Relaxed surfaces of CsNi9In2Sn5 (P-6m2)

Miller indices refer to the conventional cell with roughly a = 5.3 Å, c = 13.9 Å. A slab's termination, or an adsorbate's site, needn't be the most stable one. Unless it was free, the lattice is the bulk crystal's, which may come from another functional.

A (0001) slab (2 Cs, 4 In, 18 Ni and 10 Sn atoms), relaxed in r2SCAN+rVV10:
34
Lattice="5.2035 0 0 0 9.0128 0 0 0 30.3183" pbc="T T F"
Cs 0 6.008 8.5
Sn 0 0.028 10.897
Sn 0 2.984 10.923
Sn 2.602 4.477 10.901
Sn 2.602 7.534 10.91
In 2.602 1.503 13.005
Ni 1.325 3.766 13.046
Ni 3.879 3.766 13.046
In 0 6.008 12.994
Ni 2.602 5.986 13.023
Ni 1.281 8.276 13.034
Ni 3.923 8.276 13.034
Ni 0 1.475 13.053
Ni 0 7.587 15.147
Ni 1.235 0.713 15.165
Ni 3.969 0.713 15.165
Sn 0 3.004 15.167
Ni 2.602 3.08 15.171
Ni 1.367 5.219 15.153
Ni 3.836 5.219 15.153
Sn 2.602 7.51 15.152
Ni 0 1.479 17.295
In 2.602 1.501 17.324
Ni 1.321 3.77 17.284
Ni 3.882 3.77 17.284
In 0 6.009 17.313
Ni 2.602 5.981 17.265
Ni 1.277 8.273 17.273
Ni 3.926 8.273 17.273
Sn 0 3.028 19.408
Sn 2.602 4.534 19.421
Sn 2.602 7.49 19.395
Sn 0 8.983 19.417
Cs 2.602 1.501 21.818

A (10-11) slab (3 Cs, 6 In, 27 Ni and 15 Sn atoms), relaxed in r2SCAN+rVV10 with the first 20 atoms held:
51
Lattice="5.2035 0 0 2.6018 14.6487 0 0 0 29.7829" pbc="T T F"
In 2.602 2.263 12.478
Ni 5.204 2.299 12.517
Sn 5.204 8.815 13.017
Sn 2.602 14.455 13.262
Ni 5.204 6.327 13.819
In 2.602 6.378 13.808
Ni 1.236 4.078 13.893
Ni 3.967 4.078 13.893
Ni 1.278 1.617 14.623
Ni 3.925 1.617 14.623
Sn 5.204 14.013 14.698
Cs 2.602 10.952 15.287
Ni 5.204 3.419 15.93
Ni 1.278 5.646 15.926
Ni 3.925 5.646 15.926
Sn 5.204 7.911 15.882
Sn 2.602 3.396 16.002
Ni 2.602 0.912 16.804
In 5.204 0.877 16.766
Sn 2.602 7.428 17.305
In 5.204 3.913 8.13
Ni 2.602 3.863 8.431
Sn 2.602 1.407 8.799
In 5.204 7.674 9.348
Ni 2.602 7.537 9.598
Ni 1.394 5.473 9.707
Ni 3.809 5.473 9.707
Sn 5.204 0.772 10.367
Ni 1.298 3.025 10.355
Ni 3.905 3.025 10.355
Cs 5.204 12.294 10.725
Sn 2.602 9.287 11.374
Ni 2.602 4.784 11.718
Ni 1.311 7.047 11.655
Ni 3.893 7.047 11.655
Sn 5.204 4.794 11.752
Sn 5.204 13.094 17.754
Ni 1.312 2.733 18.109
Ni 3.892 2.733 18.109
Ni 2.602 4.982 18.091
In 5.204 5.071 18.114
Ni 1.327 0.339 18.915
Ni 3.876 0.339 18.915
Sn 2.602 12.869 19.401
Cs 5.204 9.586 19.754
Ni 2.602 2.087 20.028
Ni 1.341 4.163 20.133
Ni 3.862 4.163 20.133
Sn 5.204 1.976 20.387
Sn 2.602 6.374 20.357
Sn 5.204 5.532 21.791

A (20-23) slab (6 Cs, 12 In, 54 Ni and 30 Sn atoms), relaxed in r2SCAN+rVV10 with the first 52 atoms held:
102
Lattice="5.2035 0 0 2.6018 30.9818 0 0 0 32.0124" pbc="T T F"
Sn 2.602 29.488 12.682
Sn 5.204 7.461 13.686
Ni 5.204 18.189 13.797
Ni 1.236 2.649 13.898
Ni 3.967 2.649 13.898
Sn 2.602 18.156 13.864
Sn 5.204 28.852 14.042
In 2.602 4.939 14.132
Ni 5.204 4.887 14.135
Ni 3.925 20.394 14.1
Ni 6.482 20.394 14.1
Cs 2.602 25.738 14.202
Ni 1.278 0.111 14.28
Ni 3.925 0.111 14.28
Ni 2.602 15.585 14.315
In 5.204 15.556 14.272
Sn 5.204 22.644 14.371
Sn 2.602 13.014 14.709
Sn 2.602 21.969 15.713
Ni 5.204 1.715 15.824
Sn 2.602 1.682 15.891
Ni 3.838 17.157 15.925
Ni 6.569 17.157 15.925
Ni 1.278 3.92 16.127
Ni 3.925 3.92 16.127
Sn 5.204 12.377 16.07
Cs 2.602 9.264 16.229
Ni 2.602 19.394 16.163
In 5.204 19.446 16.159
Ni 1.323 14.619 16.308
Ni 3.88 14.619 16.308
In 2.602 30.063 16.299
Ni 5.204 30.093 16.343
Sn 5.204 6.17 16.398
Sn 5.204 27.522 16.736
Sn 2.602 5.495 17.74
Ni 2.602 16.223 17.851
Sn 5.204 16.19 17.919
Ni 1.366 0.683 17.952
Ni 3.838 0.683 17.952
Sn 2.602 26.885 18.097
Ni 2.602 2.92 18.19
In 5.204 2.972 18.186
Ni 3.88 18.428 18.155
Ni 6.527 18.428 18.155
In 2.602 13.589 18.327
Cs 5.204 23.772 18.257
Ni 3.925 29.127 18.335
Ni 6.482 29.127 18.335
Ni 5.204 13.619 18.37
Sn 2.602 20.677 18.425
Sn 5.204 11.047 18.764
In 5.204 3.332 8.156
Sn 2.602 0.787 8.406
Ni 2.602 3.255 8.438
In 5.204 6.857 9.896
Sn 2.602 30.895 9.899
Ni 1.395 4.628 9.958
Ni 3.808 4.628 9.958
Cs 5.204 28.073 10.026
Ni 2.602 6.692 10.124
Ni 1.307 2.119 10.228
Ni 3.897 2.119 10.228
In 2.602 17.816 10.196
Sn 5.204 15.238 10.491
Ni 5.204 17.73 10.499
Ni 2.602 3.64 11.85
Sn 5.204 3.648 11.876
Cs 5.204 11.232 11.903
Ni 3.989 19.186 11.939
Ni 6.418 19.186 11.939
Sn 2.602 14.38 11.967
In 2.602 21.432 11.958
Ni 1.311 5.902 12.093
Ni 3.892 5.902 12.093
Sn 2.602 8.16 12.132
In 2.602 1.019 12.219
Ni 5.204 21.272 12.219
Ni 5.204 1.066 12.263
Ni 3.904 16.61 12.264
Ni 6.503 16.61 12.264
Ni 5.204 30.695 19.739
Ni 1.29 15.214 19.902
Ni 3.914 15.214 19.902
Sn 5.204 19.959 19.868
Sn 2.602 30.554 20.023
Ni 1.338 1.8 20.103
Ni 3.866 1.8 20.103
Ni 5.204 17.435 20.212
In 2.602 17.535 20.25
Ni 1.269 12.682 20.325
Ni 3.935 12.682 20.325
Cs 5.204 7.271 20.422
Sn 2.602 10.515 20.361
Sn 2.602 3.963 20.614
Ni 5.204 14.258 21.683
Sn 5.204 2.941 21.926
Sn 2.602 14.078 22.017
Ni 3.943 16.291 22.099
Ni 6.464 16.291 22.099
Sn 5.204 18.431 22.68
Sn 2.602 17.309 23.983

A (10-10) slab (3 Cs, 6 In, 27 Ni and 15 Sn atoms), relaxed in r2SCAN+rVV10 with the first 17 atoms held:
51
Lattice="5.2035 0 0 0 13.9383 0 0 0 28.397" pbc="T T F"
Cs 2.602 0 12.696
In 2.602 4.807 12.696
Ni 0 4.852 12.722
Ni 0 9.086 12.722
In 2.602 9.131 12.696
Ni 1.236 6.969 13.485
Ni 3.967 6.969 13.485
Sn 0 2.711 14.199
Sn 0 11.228 14.199
Ni 1.278 4.852 14.937
Ni 3.925 4.852 14.937
Ni 1.278 9.086 14.937
Ni 3.925 9.086 14.937
Ni 0 6.969 15.626
Sn 2.602 2.732 15.701
Sn 2.602 6.969 15.701
Sn 2.602 11.206 15.701
In 0 4.987 8.046
In 0 8.951 8.046
Cs 0 0 8.206
Ni 2.602 5.042 8.331
Ni 2.602 8.896 8.331
Ni 1.393 6.969 9.067
Ni 3.81 6.969 9.067
Sn 2.602 2.817 9.444
Sn 2.602 11.122 9.444
Ni 1.31 4.85 10.435
Ni 3.893 4.85 10.435
Ni 1.31 9.088 10.435
Ni 3.893 9.088 10.435
Sn 0 2.735 11.157
Sn 0 6.969 11.222
Ni 2.602 6.969 11.197
Sn 0 11.204 11.157
In 0 4.723 17.19
Ni 2.602 4.827 17.199
Ni 2.602 9.112 17.199
In 0 9.216 17.19
Cs 0 0 17.463
Ni 1.297 6.969 17.891
Ni 3.906 6.969 17.891
Sn 2.602 2.803 18.931
Sn 2.602 11.135 18.931
Ni 1.339 4.978 19.382
Ni 3.865 4.978 19.382
Ni 1.339 8.961 19.382
Ni 3.865 8.961 19.382
Ni 2.602 6.969 19.924
Sn 0 6.969 20.315
Sn 0 3.177 20.564
Sn 0 10.761 20.564

A (20-23) slab (6 Cs, 12 In, 54 Ni and 30 Sn atoms), relaxed in r2SCAN+rVV10 with the first 35 atoms held:
102
Lattice="5.2035 0 0 2.6018 30.9818 0 0 0 29.985" pbc="T T F"
Sn 2.602 29.488 12.682
Sn 5.204 7.461 13.686
Ni 5.204 18.189 13.797
Ni 1.236 2.649 13.898
Ni 3.967 2.649 13.898
Sn 2.602 18.156 13.864
Sn 5.204 28.852 14.042
In 2.602 4.939 14.132
Ni 5.204 4.887 14.135
Ni 3.925 20.394 14.1
Ni 6.482 20.394 14.1
Cs 2.602 25.738 14.202
Ni 1.278 0.111 14.28
Ni 3.925 0.111 14.28
Ni 2.602 15.585 14.315
In 5.204 15.556 14.272
Sn 5.204 22.644 14.371
Sn 2.602 13.014 14.709
Sn 2.602 21.969 15.713
Ni 5.204 1.715 15.824
Sn 2.602 1.682 15.891
Ni 3.838 17.157 15.925
Ni 6.569 17.157 15.925
Ni 1.278 3.92 16.127
Ni 3.925 3.92 16.127
Sn 5.204 12.377 16.07
Cs 2.602 9.264 16.229
Ni 2.602 19.394 16.163
In 5.204 19.446 16.159
Ni 1.323 14.619 16.308
Ni 3.88 14.619 16.308
In 2.602 30.063 16.299
Ni 5.204 30.093 16.343
Sn 5.204 6.17 16.398
Sn 5.204 27.522 16.736
In 5.204 3.285 8.166
Sn 2.602 0.707 8.474
Ni 2.602 3.191 8.456
Sn 5.204 20.125 9.641
Sn 2.602 24.335 9.764
Ni 1.396 4.602 9.949
Ni 3.807 4.602 9.949
In 5.204 6.831 9.89
Cs 5.204 27.655 9.923
Sn 2.602 30.834 9.937
Ni 2.602 20.126 9.984
Ni 2.602 6.666 10.122
Ni 1.299 2.089 10.244
Ni 3.905 2.089 10.244
In 2.602 17.53 10.161
Ni 3.859 22.214 10.174
Ni 6.548 22.214 10.174
Sn 5.204 15.174 10.445
Ni 5.204 17.681 10.395
Sn 5.204 23.954 11.483
Ni 2.602 3.628 11.848
Sn 5.204 3.648 11.876
Cs 5.204 11.241 11.906
Ni 3.968 19.16 11.876
Ni 6.439 19.16 11.876
Sn 2.602 14.391 11.976
Ni 1.311 5.894 12.09
Ni 3.892 5.894 12.09
Sn 2.602 8.154 12.122
Ni 5.204 21.325 12.133
In 2.602 1.004 12.225
In 2.602 21.511 12.243
Ni 5.204 1.073 12.276
Ni 3.925 16.599 12.259
Ni 6.482 16.599 12.259
Sn 2.602 5.45 17.836
Ni 2.602 16.235 17.822
Ni 1.313 0.71 17.877
Ni 3.891 0.71 17.877
Sn 5.204 16.186 17.867
Ni 2.602 2.931 18.194
In 5.204 3.026 18.22
Ni 3.874 18.406 18.162
Ni 6.533 18.406 18.162
In 2.602 13.546 18.276
Ni 5.204 13.636 18.343
Sn 2.602 27.005 18.336
Ni 3.938 29.165 18.303
Ni 6.469 29.165 18.303
Cs 5.204 23.816 18.431
Sn 2.602 20.613 18.471
Sn 5.204 11.073 19.005
Ni 5.204 30.742 19.661
Ni 3.932 15.231 19.875
Ni 6.475 15.231 19.875
Sn 5.204 19.842 19.958
Sn 2.602 30.572 19.992
Ni 1.339 1.8 20.081
Ni 3.865 1.8 20.081
Ni 5.204 17.321 20.124
Ni 1.222 12.931 20.338
Ni 3.981 12.931 20.338
In 2.602 17.417 20.323
Cs 5.204 7.27 20.445
Sn 2.602 10.839 20.581
Sn 2.602 3.936 20.673
Sn 5.204 2.859 21.954

A (10-12) slab (3 Cs, 6 In, 27 Ni and 15 Sn atoms), relaxed in r2SCAN+rVV10 with the first 27 atoms held:
51
Lattice="5.2035 0 0 0 16.5984 0 0 0 29.946" pbc="T T F"
Sn 0 13.981 12.097
Ni 1.323 4.782 12.394
Ni 3.88 4.782 12.394
Sn 2.602 6.981 12.938
Cs 0 10.073 13.148
Sn 2.602 13.183 13.37
Ni 1.236 1.346 13.81
Ni 3.967 1.346 13.81
Ni 1.278 15.379 13.88
Ni 3.925 15.379 13.88
Sn 0 6.148 14.188
Ni 0 3.537 14.319
In 2.602 3.59 14.322
Ni 0 0.183 15.608
Sn 2.602 0.143 15.671
In 0 14.11 15.758
Ni 2.602 14.134 15.805
Sn 2.602 11.534 15.881
Ni 1.278 2.335 16.179
Ni 3.925 2.335 16.179
Sn 0 4.534 16.722
Cs 2.602 7.626 16.932
Sn 0 10.736 17.154
Ni 1.366 15.497 17.594
Ni 3.838 15.497 17.594
Ni 1.323 12.932 17.664
Ni 3.88 12.932 17.664
Sn 2.602 0.196 8.123
In 0 2.757 8.205
Ni 2.602 2.643 8.477
Cs 2.602 12.926 9.279
Sn 0 15.733 9.501
Ni 1.307 1.281 10.098
Ni 3.896 1.281 10.098
Ni 1.398 3.834 10.142
Ni 3.805 3.834 10.142
In 0 6.064 10.388
Ni 2.602 5.888 10.634
Sn 0 2.586 11.915
Ni 2.602 2.579 11.891
In 2.602 16.536 11.939
Ni 0 16.572 11.99
Ni 2.602 1.095 18.109
In 0 1.152 18.142
Sn 2.602 3.641 18.06
Ni 2.602 14.312 19.251
Sn 0 14.122 19.515
Ni 1.338 16.322 19.866
Ni 3.866 16.322 19.866
Sn 2.602 1.779 20.676
Sn 0 0.504 21.861

A (20-21) slab (5 Cs, 10 In, 45 Ni and 25 Sn atoms), relaxed in r2SCAN+rVV10 with the first 38 atoms held:
85
Lattice="5.2035 0 0 2.6018 28.2385 0 0 0 29.2643" pbc="T T F"
Sn 5.204 10.104 12.177
In 2.602 3.547 12.639
Ni 3.88 17.713 12.633
Ni 6.527 17.713 12.633
Ni 5.204 3.587 12.672
Sn 2.602 24.124 12.922
Sn 5.204 15.498 13.049
In 2.602 7.816 13.329
Ni 5.204 7.767 13.347
Ni 3.88 21.892 13.309
Ni 6.527 21.892 13.309
Ni 2.602 19.693 13.651
Sn 5.204 19.681 13.725
Sn 5.204 1.238 13.787
Ni 1.236 5.555 13.762
Ni 3.967 5.555 13.762
Cs 2.602 12.561 14.096
Sn 5.204 23.864 14.401
Ni 1.278 3.234 14.857
Ni 3.925 3.234 14.857
In 2.602 17.307 14.863
Ni 5.204 17.347 14.896
Sn 5.204 9.645 15.146
Sn 2.602 1.019 15.273
Ni 1.278 7.413 15.533
Ni 3.925 7.413 15.533
Ni 5.204 21.526 15.572
In 2.602 21.575 15.553
Sn 2.602 5.202 15.949
Ni 5.204 5.214 15.876
Sn 5.204 14.997 16.011
Ni 3.967 19.315 15.986
Ni 6.44 19.315 15.986
Cs 2.602 26.321 16.32
Sn 2.602 9.385 16.626
In 5.204 2.828 17.087
Ni 3.925 16.994 17.082
Ni 6.482 16.994 17.082
In 5.204 4.514 8.091
Ni 2.602 4.511 8.398
In 5.204 8.419 8.722
Ni 2.602 8.32 8.989
Sn 2.602 2.14 9.136
Ni 1.393 6.297 9.412
Ni 3.81 6.297 9.412
Cs 5.204 13.282 9.68
In 5.204 18.273 10.305
Ni 1.297 3.976 10.427
Ni 3.906 3.976 10.427
Sn 2.602 10.327 10.466
Ni 2.602 18.267 10.596
Sn 5.204 1.749 10.781
In 5.204 22.213 10.95
Ni 1.312 8.155 11.096
Ni 3.891 8.155 11.096
Sn 2.602 15.874 11.348
Ni 2.602 22.159 11.259
Ni 2.602 5.922 11.505
Sn 5.204 5.941 11.537
Ni 3.808 20.08 11.585
Ni 6.599 20.08 11.585
Cs 5.204 26.934 11.619
Ni 2.602 2.859 17.089
Sn 5.204 23.232 17.562
Sn 2.602 14.925 17.718
Ni 3.938 21.012 17.728
Ni 6.469 21.012 17.728
Ni 2.602 7.091 17.774
In 5.204 7.195 17.78
Ni 5.204 18.906 17.978
Ni 1.31 4.884 18.13
Ni 3.893 4.884 18.13
Sn 2.602 18.853 18.283
Sn 2.602 0.591 18.461
Cs 5.204 11.907 18.697
Sn 2.602 22.649 19.133
Ni 1.345 2.672 19.278
Ni 3.858 2.672 19.278
Sn 2.602 8.836 19.792
Ni 1.339 6.616 19.912
Ni 3.864 6.616 19.912
Sn 5.204 0.685 20.109
Ni 2.602 4.557 20.139
Sn 5.204 4.497 20.508
Sn 5.204 8.222 21.346

A (11-22) slab (5 Cs, 10 In, 45 Ni and 25 Sn atoms), relaxed in r2SCAN+rVV10:
85
Lattice="9.0128 0 0 0 14.8779 0 0 0 30.0055" pbc="T T F"
Sn 7.731 2.233 8.401
Ni 3.823 4.308 8.548
Sn 4.63 1.937 8.55
In 1.436 3.82 9.299
Ni 5.126 6.079 9.347
Ni 6.026 3.823 9.498
Ni 3.797 7.903 9.946
Cs 6.043 13.102 9.918
Sn 7.537 5.778 10.114
Ni 2.972 5.679 10.321
Ni 3.741 3.277 10.65
Ni 8.289 3.379 10.655
Sn 2.991 0.83 10.948
Sn 8.926 0.895 10.869
In 1.424 7.735 10.854
Ni 6.017 7.634 10.996
Sn 7.723 9.512 11.271
Ni 0.667 5.223 11.47
Ni 5.224 5.216 11.49
Sn 4.597 9.651 11.545
In 6.017 2.69 11.788
Ni 1.457 2.779 11.794
Ni 8.278 7.143 12.145
Ni 3.746 7.21 12.191
Cs 1.512 12.135 12.402
Ni 7.528 4.777 12.601
Sn 2.943 4.753 12.653
Ni 3.754 2.313 13.026
Ni 8.279 2.317 12.981
Ni 1.451 6.762 13.379
In 6.011 6.835 13.435
Sn 4.469 14.743 13.428
Sn 7.549 14.727 13.419
Ni 0.672 4.301 13.755
Ni 5.203 4.261 13.866
Sn 8.929 8.769 14.018
Sn 2.997 8.744 14.101
In 1.493 1.76 14.191
Ni 5.983 1.82 14.212
Ni 3.756 6.251 14.598
Ni 8.274 6.284 14.563
Ni 3.053 3.799 15.003
Sn 7.493 3.799 15.003
Cs 6.002 11.238 15.003
Ni 3.756 1.348 15.408
Ni 8.274 1.314 15.442
In 1.493 5.839 15.815
Ni 5.983 5.778 15.793
Sn 2.997 13.732 15.904
Sn 8.929 13.707 15.987
Ni 5.203 3.338 16.139
Ni 0.672 3.297 16.251
Ni 1.451 0.837 16.626
In 6.011 0.763 16.57
Sn 4.469 7.733 16.577
Sn 7.549 7.749 16.587
Ni 3.754 5.286 16.979
Ni 8.279 5.281 17.024
Sn 2.943 2.846 17.353
Ni 7.528 2.822 17.405
Cs 1.512 10.341 17.603
Ni 3.746 0.388 17.814
Ni 8.278 0.455 17.86
Ni 1.457 4.819 18.212
In 6.017 4.908 18.218
Ni 0.667 2.375 18.535
Ni 5.224 2.383 18.515
Sn 4.597 12.826 18.46
Sn 7.723 12.965 18.735
Ni 6.017 14.842 19.009
Sn 8.926 6.703 19.136
Sn 2.991 6.768 19.058
In 1.424 14.741 19.152
Ni 8.289 4.219 19.351
Ni 3.741 4.321 19.355
Ni 2.972 1.919 19.685
Sn 7.537 1.82 19.891
Cs 6.043 9.375 20.087
Ni 3.797 14.573 20.06
Ni 6.026 3.776 20.508
Ni 5.126 1.519 20.658
In 1.436 3.778 20.706
Ni 3.823 3.29 21.458
Sn 4.63 5.662 21.455
Sn 7.731 5.365 21.604

A (10-13) slab (4 Cs, 8 In, 36 Ni and 20 Sn atoms), relaxed in r2SCAN+rVV10 with the first 42 atoms held:
68
Lattice="5.2035 0 0 2.6018 19.4176 0 0 0 33.0776" pbc="T T F"
Sn 2.602 17.195 12.518
Ni 1.278 6.008 13.158
Ni 3.925 6.008 13.158
Ni 3.925 19.249 13.446
Ni 6.482 19.249 13.446
Ni 1.366 2.362 13.877
Ni 3.838 2.362 13.877
Sn 5.204 8.059 14.12
Sn 2.602 15.088 14.66
Ni 2.602 4.412 14.804
In 5.204 4.463 14.817
Cs 2.602 11.051 14.929
In 5.204 17.639 15.041
Ni 2.602 17.653 15.091
Sn 2.602 6.998 15.183
Ni 2.602 0.871 15.414
Sn 5.204 0.819 15.468
Sn 5.204 14.058 15.753
Ni 1.323 2.871 16.393
Ni 3.88 2.871 16.393
Ni 3.88 16.112 16.68
Ni 6.527 16.112 16.68
Ni 3.838 18.642 17.112
Ni 6.569 18.642 17.112
Sn 2.602 4.922 17.355
Sn 5.204 11.951 17.894
Ni 5.204 1.275 18.039
In 2.602 1.325 18.052
Cs 5.204 7.913 18.164
In 2.602 14.502 18.276
Ni 5.204 14.516 18.326
Sn 5.204 3.861 18.418
Ni 2.602 17.151 18.649
Sn 5.204 17.099 18.703
Sn 2.602 10.92 18.987
Ni 3.88 19.151 19.628
Ni 6.527 19.151 19.628
Ni 3.925 12.974 19.915
Ni 6.482 12.974 19.915
Ni 3.967 15.505 20.347
Ni 6.44 15.505 20.347
Sn 5.204 1.784 20.589
Sn 5.204 2.432 8.033
Cs 2.602 17.929 8.47
In 2.602 4.893 8.651
Ni 5.204 4.739 8.893
Sn 2.602 1.121 9.19
Ni 1.284 3.064 10.217
Ni 3.919 3.064 10.217
Ni 1.204 5.548 10.767
Ni 3.999 5.548 10.767
Sn 5.204 18.302 11.371
In 2.602 7.685 11.454
Ni 5.204 7.457 11.656
Ni 2.602 1.4 11.828
In 5.204 1.366 11.771
Cs 5.204 14.345 11.886
Ni 5.204 3.965 12.231
Sn 2.602 3.962 12.258
In 2.602 17.612 21.322
Ni 5.204 17.563 21.267
Sn 2.602 0.668 21.724
Ni 5.204 14.025 21.742
Sn 2.602 13.783 21.964
Ni 3.939 15.878 22.732
Ni 6.468 15.878 22.732
Sn 5.204 17.746 23.911
Sn 2.602 16.283 24.836

A (11-20) slab (4 Cs, 8 In, 36 Ni and 20 Sn atoms), relaxed in r2SCAN+rVV10:
68
Lattice="9.0128 0 0 0 13.9383 0 0 0 26.7418" pbc="T T F"
Ni 3.808 5.056 8.453
Ni 3.808 8.882 8.453
Ni 5.134 6.969 8.58
Sn 7.762 3.057 9.115
Sn 7.762 10.881 9.115
Cs 1.533 0 9.221
Sn 4.608 2.852 9.32
Sn 4.608 11.086 9.32
In 1.43 4.853 9.355
Sn 7.543 6.969 9.381
In 1.43 9.085 9.355
Ni 6.029 4.916 9.536
Ni 6.029 9.023 9.536
Ni 2.967 6.969 9.637
Ni 3.744 4.867 10.799
Ni 8.283 4.96 10.792
Ni 0.672 6.969 10.849
Ni 8.283 8.979 10.792
Ni 3.744 9.071 10.799
Ni 5.225 6.969 10.881
Sn 8.899 2.74 11.94
Sn 8.899 11.198 11.94
Cs 5.971 0 12.022
Sn 3.006 2.712 12.026
Ni 7.521 6.969 12.049
Sn 3.006 11.226 12.026
In 6.007 4.728 12.097
Ni 1.449 4.821 12.06
Ni 1.449 9.118 12.06
In 6.007 9.211 12.097
Sn 2.941 6.969 12.151
Ni 0.665 6.969 13.307
Ni 3.753 4.824 13.38
Ni 8.26 4.824 13.362
Ni 5.172 6.969 13.434
Ni 3.753 9.114 13.38
Ni 8.26 9.114 13.362
In 1.501 4.728 14.645
Sn 7.447 6.969 14.591
In 1.501 9.211 14.645
Cs 1.465 0 14.72
Sn 7.512 2.712 14.716
Ni 5.956 4.821 14.682
Ni 3.014 6.969 14.693
Ni 5.956 9.118 14.682
Sn 7.512 11.226 14.716
Sn 4.392 2.74 14.802
Sn 4.392 11.198 14.802
Ni 8.25 4.867 15.943
Ni 3.777 4.96 15.95
Ni 0.719 6.969 15.86
Ni 5.179 6.969 15.893
Ni 3.777 8.979 15.95
Ni 8.25 9.071 15.943
Ni 7.474 6.969 17.105
Ni 1.522 4.916 17.206
Ni 1.522 9.023 17.206
Sn 0.101 2.852 17.421
In 5.936 4.853 17.386
Sn 3.037 6.969 17.361
In 5.936 9.085 17.386
Sn 0.101 11.086 17.421
Cs 6.039 0 17.52
Sn 3.256 3.057 17.627
Sn 3.256 10.881 17.627
Ni 0.628 6.969 18.162
Ni 8.315 5.056 18.289
Ni 8.315 8.882 18.289
